Relaxed point defects in W31N48 (C2)

Each is one defect in a periodic cell, named by the atoms that it adds and removes. Nearby atoms may have rearranged, and its site needn't be the most stable one. Unless it was free, the lattice is the bulk crystal's, which may come from another functional.

One interstitial H atom (HN48W31), relaxed in r2SCAN with the lattice free:
80
Lattice="-4.9911 -8.6576 -0.007 -4.9939 8.6592 -0.0209 0.0066 0.0081 -10.0513" pbc="T T T"
W -5.003 0.078 -10.063
W -4.892 -5.76 -9.875
W -7.275 4.286 -9.896
N -4.141 -4.246 -8.9
N -4.19 -1.363 -8.853
N -9.17 1.397 -8.934
N -6.573 2.949 -8.856
N -1.683 2.932 -8.864
N -6.674 -2.946 -8.796
N -9.135 -1.401 -8.847
N -6.609 0.031 -8.847
N -1.6 -0.003 -8.828
N -4.175 1.428 -8.832
N -4.042 4.362 -8.821
N -6.63 5.736 -8.813
W -8.289 -2.827 -7.557
W -3.416 -2.783 -7.585
W -5.852 -1.458 -7.572
W -3.277 0.02 -7.573
W -8.241 0.065 -7.597
W -5.857 1.52 -7.556
W -3.312 2.867 -7.574
W -5.826 7.188 -7.578
W -5.828 -7.162 -7.527
W -5.772 -4.306 -7.512
W -5.675 4.325 -7.535
N -6.66 -5.714 -6.285
N -4.123 -4.245 -6.315
N -6.692 -2.934 -6.292
N -1.694 -2.932 -6.314
N -9.171 -1.36 -6.334
N -4.188 -1.369 -6.302
N -6.625 0.026 -6.292
N -1.648 -0.025 -6.274
N -9.224 1.318 -6.265
N -4.17 1.427 -6.289
N -6.633 2.952 -6.303
N -4.04 4.339 -6.328
H -3.818 -6.522 -5.816
W -2.533 -4.38 -5.288
W -5.006 0.076 -5.071
W -0.172 -0.078 -4.997
W -7.388 -4.407 -4.817
N -5.738 -7.32 -3.819
N -3.354 -5.709 -3.802
N -5.818 -4.231 -3.816
N -8.261 -2.958 -3.794
N -3.312 -2.937 -3.795
N -0.846 -1.452 -3.784
N -5.788 -1.366 -3.802
N -8.4 -0.04 -3.819
N -3.38 0.023 -3.793
N -5.818 1.417 -3.818
N -3.362 2.954 -3.809
N -5.949 4.316 -3.793
W -4.183 -7.249 -2.589
W -4.226 -4.276 -2.567
W -4.302 4.299 -2.591
W -4.14 7.153 -2.556
W -1.694 -2.869 -2.536
W -6.559 -2.782 -2.523
W -4.132 -1.452 -2.527
W -6.714 0.01 -2.544
W -1.727 0.05 -2.507
W -4.12 1.509 -2.547
W -6.697 2.845 -2.545
N -3.41 -5.727 -1.253
N -3.313 -2.949 -1.294
N -0.856 -1.483 -1.253
N -5.798 -1.362 -1.261
N -8.402 -0.032 -1.3
N -3.388 0.035 -1.262
N -5.822 1.414 -1.282
N -3.415 2.96 -1.253
N -5.929 4.325 -1.293
N -3.344 5.728 -1.309
N -5.703 -7.277 -1.181
N -5.848 -4.265 -1.21
W -2.643 4.313 -0.259
W -5.076 8.431 -0.069
